Relaxed structures from a DFT study of gaseous V(OiPr)3; name: triisopropoxovanadium

They can include metastable forms and fragments. An ion may have rearranged or come apart. Learned potentials proposed many of the starting structures.

The neutral form of V(OiPr)3 (9 C, 21 H, 3 O and 1 V atoms, triplet), relaxed in ωB97X-D3(BJ):
34
pbc="F F F"
V 1.198 -0.541 0.314
C 0.35 0.575 -2.667
C 1.847 0.554 -2.362
C 2.425 1.956 -2.198
O 2.106 -0.205 -1.198
H 0.142 1.116 -3.604
H -0.038 -0.45 -2.763
H -0.201 1.079 -1.854
H 2.367 0.052 -3.2
H 3.499 1.901 -1.964
H 1.922 2.48 -1.369
H 2.295 2.55 -3.118
C -2.398 -2.171 1.057
C -1.156 -2.645 0.309
C -1.427 -2.909 -1.168
O -0.14 -1.679 0.442
H -2.771 -1.234 0.612
H -3.2 -2.924 1.008
H -2.161 -1.982 2.115
H -0.788 -3.576 0.779
H -1.806 -1.995 -1.653
H -2.177 -3.706 -1.294
H -0.502 -3.216 -1.68
C -0.401 2.104 1.245
C 0.651 1.603 2.233
C 0.017 0.985 3.476
O 1.509 0.66 1.619
H -1.05 1.271 0.92
H -1.045 2.872 1.703
H 0.079 2.542 0.356
H 1.278 2.461 2.542
H -0.618 0.13 3.187
H -0.607 1.718 4.013
H 0.797 0.621 4.161

The cation of V(OiPr)3 (9 C, 21 H, 3 O and 1 V atoms, charge +1, doublet), relaxed in ωB97X-D3(BJ):
34
pbc="F F F"
V 1.172 -0.596 0.347
C 0.404 0.517 -3.135
C 1.767 0.418 -2.471
C 2.383 1.755 -2.102
O 1.619 -0.378 -1.265
H 0.497 1.061 -4.087
H -0.005 -0.481 -3.349
H -0.301 1.069 -2.492
H 2.457 -0.167 -3.099
H 3.348 1.62 -1.592
H 1.706 2.327 -1.448
H 2.558 2.345 -3.014
C -2.211 -2.282 1.257
C -1.022 -2.736 0.429
C -1.274 -2.766 -1.068
O 0.085 -1.835 0.696
H -2.549 -1.283 0.936
H -3.045 -2.986 1.121
H -1.959 -2.252 2.327
H -0.663 -3.717 0.779
H -1.605 -1.778 -1.425
H -2.065 -3.496 -1.296
H -0.367 -3.063 -1.617
C -0.447 2.569 1.429
C 0.485 1.692 2.247
C -0.205 0.895 3.339
O 1.14 0.768 1.337
H -1.252 1.966 0.979
H -0.91 3.325 2.081
H 0.101 3.094 0.632
H 1.308 2.292 2.665
H -1.008 0.27 2.917
H -0.653 1.583 4.072
H 0.511 0.25 3.871

The anion of V(OiPr)3 (9 C, 21 H, 3 O and 1 V atoms, charge -1, quartet), relaxed in ωB97X-D3(BJ):
34
pbc="F F F"
V -0.118 -1.539 0.033
C 1.151 0.561 -3.148
C -0.136 0.185 -2.401
C -1.348 0.218 -3.341
O -0.01 -1.07 -1.821
H 1.346 -0.181 -3.942
H 2.004 0.546 -2.452
H 1.085 1.564 -3.608
H -0.303 0.973 -1.626
H -1.488 1.213 -3.802
H -1.213 -0.528 -4.143
H -2.26 -0.045 -2.783
C 2.332 0.749 0.771
C 2.064 -0.396 1.758
C 3.368 -0.856 2.423
O 1.447 -1.473 1.136
H 2.812 1.616 1.262
H 2.987 0.393 -0.041
H 1.388 1.086 0.313
H 1.413 0.014 2.567
H 3.157 -1.674 3.13
H 3.867 -0.034 2.97
H 4.061 -1.241 1.655
C -3.225 0.256 0.335
C -2.593 -0.62 1.426
C -1.763 0.236 2.393
O -1.839 -1.645 0.872
H -2.432 0.748 -0.255
H -3.814 -0.37 -0.354
H -3.884 1.036 0.758
H -3.43 -1.063 2.016
H -2.379 1 2.902
H -0.954 0.748 1.843
H -1.292 -0.407 3.153
